Relaxed structures from a DFT study of a single Mo adatom on bare TiC(100)

They can include metastable forms and reference structures, such as a clean host or a free molecule. Learned potentials proposed many of the starting structures, and made any amorphous part.

A clean slab (36 C and 36 Ti atoms), relaxed in r2SCAN+rVV10 with the first 36 atoms held:
72
Lattice="9.1656 0 0 0 9.1656 0 0 0 22" pbc="T T F"
C 0 0 2
C 3.055 0 2
C 6.11 0 2
Ti 1.528 1.528 2
Ti 4.583 1.528 2
Ti 7.638 1.528 2
C 0 3.055 2
C 3.055 3.055 2
C 6.11 3.055 2
Ti 1.528 4.583 2
Ti 4.583 4.583 2
Ti 7.638 4.583 2
C 0 6.11 2
C 3.055 6.11 2
C 6.11 6.11 2
Ti 1.528 7.638 2
Ti 4.583 7.638 2
Ti 7.638 7.638 2
Ti 0 0 4.16
Ti 3.055 0 4.16
Ti 6.11 0 4.16
C 1.528 1.528 4.16
C 4.583 1.528 4.16
C 7.638 1.528 4.16
Ti 0 3.055 4.16
Ti 3.055 3.055 4.16
Ti 6.11 3.055 4.16
C 1.528 4.583 4.16
C 4.583 4.583 4.16
C 7.638 4.583 4.16
Ti 0 6.11 4.16
Ti 3.055 6.11 4.16
Ti 6.11 6.11 4.16
C 1.528 7.638 4.16
C 4.583 7.638 4.16
C 7.638 7.638 4.16
C 0 0 6.319
C 3.055 0 6.319
C 6.11 0 6.319
Ti 1.528 1.528 6.3
Ti 4.583 1.528 6.3
Ti 7.638 1.528 6.3
C 0 3.055 6.319
C 3.055 3.055 6.319
C 6.11 3.055 6.319
Ti 1.528 4.583 6.3
Ti 4.583 4.583 6.3
Ti 7.638 4.583 6.3
C 0 6.11 6.319
C 3.055 6.11 6.319
C 6.11 6.11 6.319
Ti 1.528 7.638 6.3
Ti 4.583 7.638 6.3
Ti 7.638 7.638 6.3
Ti 0 0 8.4
Ti 3.055 0 8.4
Ti 6.11 0 8.4
Ti 0 3.055 8.4
Ti 3.055 3.055 8.4
Ti 6.11 3.055 8.4
Ti 0 6.11 8.4
Ti 3.055 6.11 8.4
Ti 6.11 6.11 8.4
C 1.528 1.528 8.502
C 4.583 1.528 8.502
C 7.638 1.528 8.502
C 1.528 4.583 8.502
C 4.583 4.583 8.502
C 7.638 4.583 8.502
C 1.528 7.638 8.502
C 4.583 7.638 8.502
C 7.638 7.638 8.502

A clean slab (36 C and 36 Ti atoms), relaxed in rev-vdW-DF2 with the first 36 atoms held:
72
Lattice="9.1656 0 0 0 9.1656 0 0 0 22" pbc="T T F"
C 0 0 2
C 3.055 0 2
C 6.11 0 2
Ti 1.528 1.528 2
Ti 4.583 1.528 2
Ti 7.638 1.528 2
C 0 3.055 2
C 3.055 3.055 2
C 6.11 3.055 2
Ti 1.528 4.583 2
Ti 4.583 4.583 2
Ti 7.638 4.583 2
C 0 6.11 2
C 3.055 6.11 2
C 6.11 6.11 2
Ti 1.528 7.638 2
Ti 4.583 7.638 2
Ti 7.638 7.638 2
Ti 0 0 4.16
Ti 3.055 0 4.16
Ti 6.11 0 4.16
C 1.528 1.528 4.16
C 4.583 1.528 4.16
C 7.638 1.528 4.16
Ti 0 3.055 4.16
Ti 3.055 3.055 4.16
Ti 6.11 3.055 4.16
C 1.528 4.583 4.16
C 4.583 4.583 4.16
C 7.638 4.583 4.16
Ti 0 6.11 4.16
Ti 3.055 6.11 4.16
Ti 6.11 6.11 4.16
C 1.528 7.638 4.16
C 4.583 7.638 4.16
C 7.638 7.638 4.16
C 0 0 6.314
C 3.055 0 6.314
C 6.11 0 6.314
Ti 1.528 1.528 6.295
Ti 4.583 1.528 6.295
Ti 7.638 1.528 6.295
C 0 3.055 6.314
C 3.055 3.055 6.314
C 6.11 3.055 6.314
Ti 1.528 4.583 6.295
Ti 4.583 4.583 6.295
Ti 7.638 4.583 6.295
C 0 6.11 6.314
C 3.055 6.11 6.314
C 6.11 6.11 6.314
Ti 1.528 7.638 6.295
Ti 4.583 7.638 6.295
Ti 7.638 7.638 6.295
Ti 0 0 8.392
Ti 3.055 0 8.392
Ti 6.11 0 8.392
Ti 0 3.055 8.392
Ti 3.055 3.055 8.392
Ti 6.11 3.055 8.392
Ti 0 6.11 8.392
Ti 3.055 6.11 8.392
Ti 6.11 6.11 8.392
C 1.528 1.528 8.502
C 4.583 1.528 8.502
C 7.638 1.528 8.502
C 1.528 4.583 8.502
C 4.583 4.583 8.502
C 7.638 4.583 8.502
C 1.528 7.638 8.502
C 4.583 7.638 8.502
C 7.638 7.638 8.502

A clean slab (36 C and 36 Ti atoms), relaxed in RPBE with the first 36 atoms held:
72
Lattice="9.1656 0 0 0 9.1656 0 0 0 22" pbc="T T F"
C 0 0 2
C 3.055 0 2
C 6.11 0 2
Ti 1.528 1.528 2
Ti 4.583 1.528 2
Ti 7.638 1.528 2
C 0 3.055 2
C 3.055 3.055 2
C 6.11 3.055 2
Ti 1.528 4.583 2
Ti 4.583 4.583 2
Ti 7.638 4.583 2
C 0 6.11 2
C 3.055 6.11 2
C 6.11 6.11 2
Ti 1.528 7.638 2
Ti 4.583 7.638 2
Ti 7.638 7.638 2
Ti 0 0 4.16
Ti 3.055 0 4.16
Ti 6.11 0 4.16
C 1.528 1.528 4.16
C 4.583 1.528 4.16
C 7.638 1.528 4.16
Ti 0 3.055 4.16
Ti 3.055 3.055 4.16
Ti 6.11 3.055 4.16
C 1.528 4.583 4.16
C 4.583 4.583 4.16
C 7.638 4.583 4.16
Ti 0 6.11 4.16
Ti 3.055 6.11 4.16
Ti 6.11 6.11 4.16
C 1.528 7.638 4.16
C 4.583 7.638 4.16
C 7.638 7.638 4.16
C 0 0 6.349
C 3.055 0 6.349
C 6.11 0 6.349
Ti 1.528 1.528 6.326
Ti 4.583 1.528 6.326
Ti 7.638 1.528 6.326
C 0 3.055 6.349
C 3.055 3.055 6.349
C 6.11 3.055 6.349
Ti 1.528 4.583 6.326
Ti 4.583 4.583 6.326
Ti 7.638 4.583 6.326
C 0 6.11 6.349
C 3.055 6.11 6.349
C 6.11 6.11 6.349
Ti 1.528 7.638 6.326
Ti 4.583 7.638 6.326
Ti 7.638 7.638 6.326
Ti 0 0 8.455
Ti 3.055 0 8.455
Ti 6.11 0 8.455
Ti 0 3.055 8.455
Ti 3.055 3.055 8.455
Ti 6.11 3.055 8.455
Ti 0 6.11 8.455
Ti 3.055 6.11 8.455
Ti 6.11 6.11 8.455
C 1.528 1.528 8.578
C 4.583 1.528 8.578
C 7.638 1.528 8.578
C 1.528 4.583 8.578
C 4.583 4.583 8.578
C 7.638 4.583 8.578
C 1.528 7.638 8.578
C 4.583 7.638 8.578
C 7.638 7.638 8.578
